Relaxed structures: amorphous Hf0.9Mg0.1O1.16N0.5 on 4H-SiC

The learned potential PET-MAD made the insulator by melting and quenching. DFT then relaxed each cell, the stacks only partly.

A periodic stack with two interfaces, and hydrogen caps where the channel is cut (C120H24Hf34Mg4N22O51Si120), relaxed in r2SCAN:
375
Lattice="9.2284 5.328 0 -9.2284 5.328 0 0 0 43.7655" pbc="T T T"
Si 3.092 5.351 0.03
Si -1.511 7.984 0.018
Si -4.628 2.683 0.057
Si -3.043 5.32 0.109
Si 6.15 5.353 0.055
C -3.074 1.792 0.631
C -0.003 1.786 0.554
C 3.092 1.81 0.593
C -1.506 4.433 0.631
C 1.55 4.449 0.621
C -7.66 4.469 0.6
C 4.629 4.46 0.617
C 7.708 4.453 0.584
C -3.054 7.117 0.627
C 0.032 7.114 0.596
C 3.069 7.123 0.634
C -4.595 4.45 0.664
Si -3.073 1.78 2.518
Si -0.001 1.776 2.479
Si 3.078 1.783 2.489
Si -7.685 4.448 2.496
Si -4.615 4.441 2.533
Si -1.527 4.433 2.515
Si 1.538 4.439 2.509
Si 4.615 4.439 2.511
Si 7.696 4.443 2.503
Si -3.073 7.109 2.513
Si 0.007 7.102 2.502
Si 3.071 7.107 2.52
C -1.538 0.888 3.142
C 1.538 0.888 3.142
C -6.152 3.552 3.142
C -3.076 3.552 3.142
C 0 3.552 3.142
C 3.076 3.552 3.142
C 6.152 3.552 3.142
C -4.614 6.216 3.142
C -1.538 6.216 3.142
C 1.538 6.216 3.142
C 4.614 6.216 3.142
C 0 8.88 3.142
Si -1.538 0.888 5.036
Si 1.538 0.888 5.036
Si -6.152 3.552 5.036
Si -3.076 3.552 5.036
Si 0 3.552 5.036
Si 3.076 3.552 5.036
Si 6.152 3.552 5.036
Si -4.614 6.216 5.036
Si -1.538 6.216 5.036
Si 1.538 6.216 5.036
Si 4.614 6.216 5.036
Si 0 8.88 5.036
C -3.076 1.776 5.666
C 0 1.776 5.666
C 3.076 1.776 5.666
C -7.69 4.44 5.666
C -4.614 4.44 5.666
C -1.538 4.44 5.666
C 1.538 4.44 5.666
C 4.614 4.44 5.666
C 7.69 4.44 5.666
C -3.076 7.104 5.666
C 0 7.104 5.666
C 3.076 7.104 5.666
Si -3.076 1.776 7.554
Si 0 1.776 7.554
Si 3.076 1.776 7.554
Si -7.69 4.44 7.554
Si -4.614 4.44 7.554
Si -1.538 4.44 7.554
Si 1.538 4.44 7.554
Si 4.614 4.44 7.554
Si 7.69 4.44 7.554
Si -3.076 7.104 7.554
Si 0 7.104 7.554
Si 3.076 7.104 7.554
C 0 0 8.178
C -4.614 2.664 8.178
C -1.538 2.664 8.178
C 1.538 2.664 8.178
C 4.614 2.664 8.178
C -6.152 5.328 8.178
C -3.076 5.328 8.178
C 0 5.328 8.178
C 3.076 5.328 8.178
C 6.152 5.328 8.178
C -1.538 7.992 8.178
C 1.538 7.992 8.178
Si 0 0 10.071
Si -4.614 2.664 10.071
Si -1.538 2.664 10.071
Si 1.538 2.664 10.071
Si 4.614 2.664 10.071
Si -6.152 5.328 10.071
Si -3.076 5.328 10.071
Si 0 5.328 10.071
Si 3.076 5.328 10.071
Si 6.152 5.328 10.071
Si -1.538 7.992 10.071
Si 1.538 7.992 10.071
C -3.076 1.776 10.702
C 0 1.776 10.702
C 3.076 1.776 10.702
C -7.69 4.44 10.702
C -4.614 4.44 10.702
C -1.538 4.44 10.702
C 1.538 4.44 10.702
C 4.614 4.44 10.702
C 7.69 4.44 10.702
C -3.076 7.104 10.702
C 0 7.104 10.702
C 3.076 7.104 10.702
H -3.076 1.776 11.772
H 0 1.776 11.772
H 3.076 1.776 11.772
H -7.69 4.44 11.772
H -4.614 4.44 11.772
H -1.538 4.44 11.772
H 1.538 4.44 11.772
H 4.614 4.44 11.772
H 7.69 4.44 11.772
H -3.076 7.104 11.772
H 0 7.104 11.772
H 3.076 7.104 11.772
H -3.076 1.776 15.632
H 0 1.776 15.632
H 3.076 1.776 15.632
H -7.69 4.44 15.632
H -4.614 4.44 15.632
H -1.538 4.44 15.632
H 1.538 4.44 15.632
H 4.614 4.44 15.632
H 7.69 4.44 15.632
H -3.076 7.104 15.632
H 0 7.104 15.632
H 3.076 7.104 15.632
C -3.076 1.776 16.702
C 0 1.776 16.702
C 3.076 1.776 16.702
C -7.69 4.44 16.702
C -4.614 4.44 16.702
C -1.538 4.44 16.702
C 1.538 4.44 16.702
C 4.614 4.44 16.702
C 7.69 4.44 16.702
C -3.076 7.104 16.702
C 0 7.104 16.702
C 3.076 7.104 16.702
Si 0 0 17.333
Si -4.614 2.664 17.333
Si -1.538 2.664 17.333
Si 1.538 2.664 17.333
Si 4.614 2.664 17.333
Si -6.152 5.328 17.333
Si -3.076 5.328 17.333
Si 0 5.328 17.333
Si 3.076 5.328 17.333
Si 6.152 5.328 17.333
Si -1.538 7.992 17.333
Si 1.538 7.992 17.333
C 0 0 19.227
C -4.614 2.664 19.227
C -1.538 2.664 19.227
C 1.538 2.664 19.227
C 4.614 2.664 19.227
C -6.152 5.328 19.227
C -3.076 5.328 19.227
C 0 5.328 19.227
C 3.076 5.328 19.227
C 6.152 5.328 19.227
C -1.538 7.992 19.227
C 1.538 7.992 19.227
Si -3.076 1.776 19.85
Si 0 1.776 19.85
Si 3.076 1.776 19.85
Si -7.69 4.44 19.85
Si -4.614 4.44 19.85
Si -1.538 4.44 19.85
Si 1.538 4.44 19.85
Si 4.614 4.44 19.85
Si 7.69 4.44 19.85
Si -3.076 7.104 19.85
Si 0 7.104 19.85
Si 3.076 7.104 19.85
C -3.076 1.776 21.738
C 0 1.776 21.738
C 3.076 1.776 21.738
C -7.69 4.44 21.738
C -4.614 4.44 21.738
C -1.538 4.44 21.738
C 1.538 4.44 21.738
C 4.614 4.44 21.738
C 7.69 4.44 21.738
C -3.076 7.104 21.738
C 0 7.104 21.738
C 3.076 7.104 21.738
Si -1.538 0.888 22.369
Si 1.538 0.888 22.369
Si -6.152 3.552 22.369
Si -3.076 3.552 22.369
Si 0 3.552 22.369
Si 3.076 3.552 22.369
Si 6.152 3.552 22.369
Si -4.614 6.216 22.369
Si -1.538 6.216 22.369
Si 1.538 6.216 22.369
Si 4.614 6.216 22.369
Si 0 8.88 22.369
C -1.538 0.888 24.262
C 1.538 0.888 24.262
C -6.152 3.552 24.262
C -3.076 3.552 24.262
C 0 3.552 24.262
C 3.076 3.552 24.262
C 6.152 3.552 24.262
C -4.614 6.216 24.262
C -1.538 6.216 24.262
C 1.538 6.216 24.262
C 4.614 6.216 24.262
C 0 8.88 24.262
Si -3.074 1.774 24.879
Si -0.005 1.773 24.899
Si -4.612 4.434 24.906
Si -1.547 4.447 24.918
Si 1.528 4.436 24.889
Si 4.607 4.44 24.884
Si -6.155 7.098 24.893
Si -3.074 7.101 24.899
Si 0.001 7.096 24.907
Si 3.072 7.101 24.894
Si -1.534 9.759 24.891
Si 1.535 9.763 24.89
C -0.024 1.768 26.802
C -4.624 4.405 26.806
C 1.497 4.416 26.781
C 4.585 4.439 26.776
C -1.577 4.455 26.85
C -6.165 7.082 26.777
C -3.081 7.101 26.784
C 0.001 7.073 26.822
C 3.055 7.08 26.808
C 6.152 7.083 26.751
C -1.533 9.736 26.772
C 1.518 9.747 26.777
Si 1.525 2.636 27.398
Si -1.568 2.661 27.406
Si 4.609 2.664 27.37
Si -6.17 5.29 27.419
Si 3.027 5.28 27.382
Si 6.158 5.291 27.357
Si 4.624 7.942 27.394
Si -1.543 7.973 27.44
Si 1.521 7.988 27.407
Si -0.016 10.642 27.413
Si -0.024 5.3 27.47
Si -3.146 5.354 27.488
O 1.524 2.727 29.041
O -9.157 5.309 29.048
O 6.247 5.284 28.963
O 4.636 7.707 29.043
O -4.604 7.989 28.988
O -1.687 2.723 29.053
N -6.197 5.253 29.126
O 2.816 5.267 29.053
O -3.303 5.458 29.142
O -1.408 7.888 29.065
O 1.557 7.99 29.127
O -0.043 5.261 29.185
Mg -1.91 4.496 30.229
Hf -5.091 6.536 30.187
Hf 3.135 6.936 30.219
Hf -7.791 4.785 30.35
Hf 6.482 6.743 30.25
Hf 1.573 4.052 30.48
Hf -0.232 7.15 30.474
O 4.678 6.016 31.161
O 3.349 3.293 31.332
N -2.904 3.166 31.509
N 1.539 6.085 31.501
O -7.053 6.191 31.541
O 3.092 8.559 31.489
N 7.812 6.111 31.705
N 0.324 8.785 31.698
O 0.022 3.609 31.761
N -1.425 6.189 31.808
N -4.389 5.922 32.057
Hf -4.487 3.951 32.541
Hf 4.303 4.645 32.624
Hf -1.631 2.437 32.937
Hf -1.078 9.89 32.881
Hf -0.095 5.248 33.114
Hf 1.793 7.827 33.084
Hf -2.967 6.942 33.25
N 6.215 3.785 33.294
Hf -6.22 7.022 33.312
O 3.693 6.361 33.678
N 2.86 3.691 33.828
N -3.271 3.261 34.16
N -6.06 3.689 34.183
O -0.534 3.548 34.349
O -4.596 6.837 34.417
O 0.353 8.974 34.384
O 7.652 5.947 34.453
N 1.128 6.331 34.48
O 1.609 1.01 34.62
N -1.63 6.102 34.582
Hf 2.594 5.007 35.26
Hf 4.491 7.632 35.315
Hf 6.408 4.743 35.533
Hf -7.223 4.594 35.604
Mg 0.427 2.274 35.72
Hf -2.231 4.334 35.663
Hf -0.388 7.378 35.67
N 4.536 5.468 35.919
N -1.919 8.536 36.591
O 1.85 3.4 36.672
O 3.229 8.405 36.809
N -3.397 2.929 36.863
O -0.786 3.645 36.93
O -6.173 5.635 37.017
O 0.747 8.932 36.993
O -3.199 5.554 37.055
O -0.155 1.04 37.25
O 6.648 5.646 37.394
O 2.484 5.897 37.433
O -0.08 6.392 37.37
O 4.617 3.028 37.784
Hf -4.634 4.24 38.001
Hf -0.866 9.89 38.02
Hf -1.789 2.221 38.091
Hf 0.76 4.626 38.063
Hf 4.274 5.019 38.065
Hf -2.934 7.255 38.189
Hf 2.808 1.898 38.254
Hf 1.767 7.686 38.335
O -4.775 6.227 39.09
O 2.62 3.903 39.161
O -6.196 3.587 39.343
O -2.285 8.933 39.279
O -3.109 3.375 39.514
O 4.776 6.178 39.506
N -0.143 3.575 39.563
O 0.28 8.838 39.608
O 1.71 0.994 39.656
O 7.749 6.139 39.719
O 1.247 6.179 39.678
O -2.288 6.196 39.832
Hf -1.526 4.491 40.822
Mg 0.055 1.812 40.862
Hf -7.379 4.598 40.882
Hf 7.593 4.404 41.049
Hf 1.76 4.498 41.003
Hf 5.789 7.183 40.951
Hf -4.336 6.317 41.126
Mg 0.134 7.176 41.061
N -1.702 2.697 41.934
N 0.072 10.609 41.918
N 0.017 5.312 41.976
N -5.934 5.357 42.028
N -4.465 8.009 41.98
O 1.466 2.788 42.071
O 6.206 5.425 42.108
O -1.387 8.04 42.108
O 1.549 8.151 42.074
O -3.002 5.273 42.218
O 3.057 5.347 42.155
O 4.556 7.954 42.183
Si -1.559 2.677 43.668
Si 1.548 2.68 43.74
Si 4.642 2.697 43.668
Si -9.186 5.339 43.672
Si 0.015 5.329 43.722
Si -6.097 5.361 43.741
Si 1.567 8.033 43.731

A periodic stack with two interfaces, and hydrogen caps where the channel is cut (C120H24Hf34Mg4N22O51Si120), relaxed in r2SCAN:
375
Lattice="9.2284 5.328 0 -9.2284 5.328 0 0 0 43.8529" pbc="T T T"
Si 1.513 2.653 0.005
Si -6.199 5.309 0.049
Si -3.087 5.309 0.036
Si -1.581 7.987 0.006
Si 1.511 7.98 0.04
C -0.026 1.774 0.599
C 3.047 1.773 0.628
C -4.636 4.432 0.627
C -1.564 4.41 0.61
C 1.52 4.439 0.591
C 4.583 4.445 0.592
C 7.649 4.442 0.625
C -3.113 7.092 0.627
C -0.036 7.085 0.641
C 3.063 7.094 0.636
C 6.137 7.094 0.58
C 1.499 9.762 0.634
Si -0.008 1.775 2.497
Si 3.072 1.776 2.514
Si -4.617 4.435 2.514
Si -1.541 4.431 2.507
Si 1.535 4.443 2.501
Si 4.61 4.441 2.505
Si 7.683 4.443 2.51
Si -3.083 7.101 2.513
Si -0.008 7.097 2.515
Si 3.076 7.099 2.513
Si 6.154 7.101 2.492
Si 1.529 9.768 2.517
C -1.538 0.888 3.142
C 1.538 0.888 3.142
C -6.152 3.552 3.142
C -3.076 3.552 3.142
C 0 3.552 3.142
C 3.076 3.552 3.142
C 6.152 3.552 3.142
C -4.614 6.216 3.142
C -1.538 6.216 3.142
C 1.538 6.216 3.142
C 4.614 6.216 3.142
C 0 8.88 3.142
Si -1.538 0.888 5.036
Si 1.538 0.888 5.036
Si -6.152 3.552 5.036
Si -3.076 3.552 5.036
Si 0 3.552 5.036
Si 3.076 3.552 5.036
Si 6.152 3.552 5.036
Si -4.614 6.216 5.036
Si -1.538 6.216 5.036
Si 1.538 6.216 5.036
Si 4.614 6.216 5.036
Si 0 8.88 5.036
C -3.076 1.776 5.666
C 0 1.776 5.666
C 3.076 1.776 5.666
C -7.69 4.44 5.666
C -4.614 4.44 5.666
C -1.538 4.44 5.666
C 1.538 4.44 5.666
C 4.614 4.44 5.666
C 7.69 4.44 5.666
C -3.076 7.104 5.666
C 0 7.104 5.666
C 3.076 7.104 5.666
Si -3.076 1.776 7.554
Si 0 1.776 7.554
Si 3.076 1.776 7.554
Si -7.69 4.44 7.554
Si -4.614 4.44 7.554
Si -1.538 4.44 7.554
Si 1.538 4.44 7.554
Si 4.614 4.44 7.554
Si 7.69 4.44 7.554
Si -3.076 7.104 7.554
Si 0 7.104 7.554
Si 3.076 7.104 7.554
C 0 0 8.178
C -4.614 2.664 8.178
C -1.538 2.664 8.178
C 1.538 2.664 8.178
C 4.614 2.664 8.178
C -6.152 5.328 8.178
C -3.076 5.328 8.178
C 0 5.328 8.178
C 3.076 5.328 8.178
C 6.152 5.328 8.178
C -1.538 7.992 8.178
C 1.538 7.992 8.178
Si 0 0 10.071
Si -4.614 2.664 10.071
Si -1.538 2.664 10.071
Si 1.538 2.664 10.071
Si 4.614 2.664 10.071
Si -6.152 5.328 10.071
Si -3.076 5.328 10.071
Si 0 5.328 10.071
Si 3.076 5.328 10.071
Si 6.152 5.328 10.071
Si -1.538 7.992 10.071
Si 1.538 7.992 10.071
C -3.076 1.776 10.702
C 0 1.776 10.702
C 3.076 1.776 10.702
C -7.69 4.44 10.702
C -4.614 4.44 10.702
C -1.538 4.44 10.702
C 1.538 4.44 10.702
C 4.614 4.44 10.702
C 7.69 4.44 10.702
C -3.076 7.104 10.702
C 0 7.104 10.702
C 3.076 7.104 10.702
H -3.076 1.776 11.772
H 0 1.776 11.772
H 3.076 1.776 11.772
H -7.69 4.44 11.772
H -4.614 4.44 11.772
H -1.538 4.44 11.772
H 1.538 4.44 11.772
H 4.614 4.44 11.772
H 7.69 4.44 11.772
H -3.076 7.104 11.772
H 0 7.104 11.772
H 3.076 7.104 11.772
H -3.076 1.776 15.632
H 0 1.776 15.632
H 3.076 1.776 15.632
H -7.69 4.44 15.632
H -4.614 4.44 15.632
H -1.538 4.44 15.632
H 1.538 4.44 15.632
H 4.614 4.44 15.632
H 7.69 4.44 15.632
H -3.076 7.104 15.632
H 0 7.104 15.632
H 3.076 7.104 15.632
C -3.076 1.776 16.702
C 0 1.776 16.702
C 3.076 1.776 16.702
C -7.69 4.44 16.702
C -4.614 4.44 16.702
C -1.538 4.44 16.702
C 1.538 4.44 16.702
C 4.614 4.44 16.702
C 7.69 4.44 16.702
C -3.076 7.104 16.702
C 0 7.104 16.702
C 3.076 7.104 16.702
Si 0 0 17.333
Si -4.614 2.664 17.333
Si -1.538 2.664 17.333
Si 1.538 2.664 17.333
Si 4.614 2.664 17.333
Si -6.152 5.328 17.333
Si -3.076 5.328 17.333
Si 0 5.328 17.333
Si 3.076 5.328 17.333
Si 6.152 5.328 17.333
Si -1.538 7.992 17.333
Si 1.538 7.992 17.333
C 0 0 19.227
C -4.614 2.664 19.227
C -1.538 2.664 19.227
C 1.538 2.664 19.227
C 4.614 2.664 19.227
C -6.152 5.328 19.227
C -3.076 5.328 19.227
C 0 5.328 19.227
C 3.076 5.328 19.227
C 6.152 5.328 19.227
C -1.538 7.992 19.227
C 1.538 7.992 19.227
Si -3.076 1.776 19.85
Si 0 1.776 19.85
Si 3.076 1.776 19.85
Si -7.69 4.44 19.85
Si -4.614 4.44 19.85
Si -1.538 4.44 19.85
Si 1.538 4.44 19.85
Si 4.614 4.44 19.85
Si 7.69 4.44 19.85
Si -3.076 7.104 19.85
Si 0 7.104 19.85
Si 3.076 7.104 19.85
C -3.076 1.776 21.738
C 0 1.776 21.738
C 3.076 1.776 21.738
C -7.69 4.44 21.738
C -4.614 4.44 21.738
C -1.538 4.44 21.738
C 1.538 4.44 21.738
C 4.614 4.44 21.738
C 7.69 4.44 21.738
C -3.076 7.104 21.738
C 0 7.104 21.738
C 3.076 7.104 21.738
Si -1.538 0.888 22.369
Si 1.538 0.888 22.369
Si -6.152 3.552 22.369
Si -3.076 3.552 22.369
Si 0 3.552 22.369
Si 3.076 3.552 22.369
Si 6.152 3.552 22.369
Si -4.614 6.216 22.369
Si -1.538 6.216 22.369
Si 1.538 6.216 22.369
Si 4.614 6.216 22.369
Si 0 8.88 22.369
C -1.538 0.888 24.262
C 1.538 0.888 24.262
C -6.152 3.552 24.262
C -3.076 3.552 24.262
C 0 3.552 24.262
C 3.076 3.552 24.262
C 6.152 3.552 24.262
C -4.614 6.216 24.262
C -1.538 6.216 24.262
C 1.538 6.216 24.262
C 4.614 6.216 24.262
C 0 8.88 24.262
Si -3.079 1.777 24.881
Si 0.009 1.774 24.873
Si -7.681 4.436 24.917
Si -4.615 4.442 24.9
Si -1.529 4.443 24.87
Si 1.542 4.438 24.895
Si 4.613 4.437 24.898
Si -6.15 7.103 24.904
Si -3.069 7.106 24.893
Si 0.009 7.111 24.908
Si 3.077 7.102 24.918
Si -1.531 9.767 24.876
C -1.492 4.445 26.742
C -1.507 9.778 26.746
C -3.062 1.78 26.761
C 0.039 1.773 26.75
C -7.654 4.438 26.849
C -4.591 4.447 26.801
C 1.559 4.443 26.787
C 4.631 4.437 26.793
C -6.133 7.112 26.803
C -3.039 7.11 26.788
C 0.034 7.127 26.812
C 3.099 7.101 26.846
Si -1.496 2.661 27.32
Si -3.013 5.316 27.345
Si 0.015 0.009 27.368
Si -4.579 2.663 27.417
Si 1.554 2.678 27.399
Si 0.032 5.339 27.403
Si 6.179 5.324 27.363
Si -4.582 7.993 27.42
Si -1.509 8.027 27.417
Si -6.113 5.35 27.489
Si 3.102 5.308 27.452
Si 1.574 7.99 27.507
O -1.464 2.671 28.928
O 0.015 0.08 29.044
O -2.955 5.245 29.01
O 6.272 5.265 28.967
O 0.084 5.423 29.036
O -4.547 2.721 29.087
O 1.532 2.658 29.081
O 3.04 5.207 29.085
O -4.537 7.85 29.051
O -1.429 8.139 29.061
O 1.621 7.978 29.207
N -6.069 5.391 29.265
Hf -4.297 6.2 30.143
Hf 1.47 0.895 30.286
Hf -2.743 3.179 30.319
Hf -0.143 7.029 30.333
Hf 7.538 4.958 30.421
Hf 2.052 4.325 30.534
Hf 3.274 8.627 30.578
N -4.272 4.344 31.286
N 6.55 6.745 31.298
O -0.319 8.815 31.418
O -1.733 6.595 31.537
O -0.178 0.677 31.568
O 1.999 2.399 31.574
O -1.329 3.755 31.643
O -7.134 4.646 31.647
N 0.948 5.7 31.584
O 6.268 4.182 31.804
O 3.609 7.178 31.9
O 3.471 4.46 32.049
O -4.369 7.011 32.043
Hf 5.201 5.83 32.571
Hf -1.181 2.033 32.869
Hf -0.677 5.202 32.925
Hf -2.596 7.916 33.019
Hf 0.541 9.817 33.008
Mg 2.366 6.082 33.135
Hf 3.291 2.64 33.198
Hf -4.142 5.129 33.192
N -2.395 5.984 34.009
N 6.651 6.467 34.004
O -0.985 8.695 34.011
O 0.224 0.871 34.058
O -5.813 5.913 34.107
O 5.039 3.267 34.158
N -0.718 3.607 34.288
O 0.708 6.191 34.29
O 3.968 6.019 34.423
O 1.6 8.862 34.535
N -4.148 3.74 34.64
O 2.408 3.688 34.556
Hf -5.984 4.288 35.472
Hf -0.069 7.616 35.482
Mg 0.92 4.508 35.626
Hf 5.404 7.035 35.558
Hf -2.237 4.604 35.691
Hf -0.547 1.597 35.841
Hf 3.97 4.276 35.922
O -2.196 2.663 36.476
O -0.568 5.712 36.508
O 0.754 2.782 36.675
N 5.575 5.316 36.737
O 2.438 5.074 36.941
O 4.013 8.042 36.913
N -3.587 5.355 37.043
N 8.882 5.295 37.055
O 1.1 7.858 37.14
O 3.956 2.679 37.153
O -6.42 5.027 37.234
N -1.85 7.981 37.156
Hf 7.116 4.659 37.884
Mg 2.706 6.763 37.938
Hf -3.68 7.185 37.924
Hf -4.63 4.181 38.339
Hf -0.432 6.979 38.308
Hf 1.152 9.978 38.415
Hf 1.638 2.873 38.478
N 1.404 1.084 39.377
O -4.643 6.039 39.375
O 2.896 8.794 39.378
O 5.929 3.607 39.483
N -0.304 8.746 39.524
O -3.18 3.52 39.673
N 0.114 3.523 39.714
O 7.425 6.007 39.736
O -1.586 6.163 39.712
O 1.375 6.44 39.711
O 2.906 3.766 39.781
O 4.401 6.245 39.907
Hf -1.446 4.375 40.702
Hf 4.485 4.269 40.762
Hf -3.192 1.854 40.855
Hf 2.99 7.481 40.929
Hf 0.213 1.681 40.956
Hf -1.474 9.672 40.995
Mg 1.514 4.467 41.079
Hf -0.042 7.128 41.242
Hf -4.68 6.16 41.333
N -1.592 2.651 41.99
N 4.544 2.668 42.097
N -0.13 5.26 42.096
O 3.05 5.335 42.127
O 6.039 5.293 42.103
N 9.089 5.355 42.109
N 4.579 7.929 42.106
O 1.46 2.686 42.195
O -3.107 5.303 42.201
N 1.518 7.908 42.203
N -1.592 8.037 42.161
O -6.156 5.338 42.255
Si -1.562 2.648 43.758
Si 4.58 2.666 43.83
Si -0.046 5.307 43.826
Si 3.047 5.341 43.825
Si 6.117 5.319 43.844
Si 9.192 5.314 43.815
Si 4.585 7.988 43.81
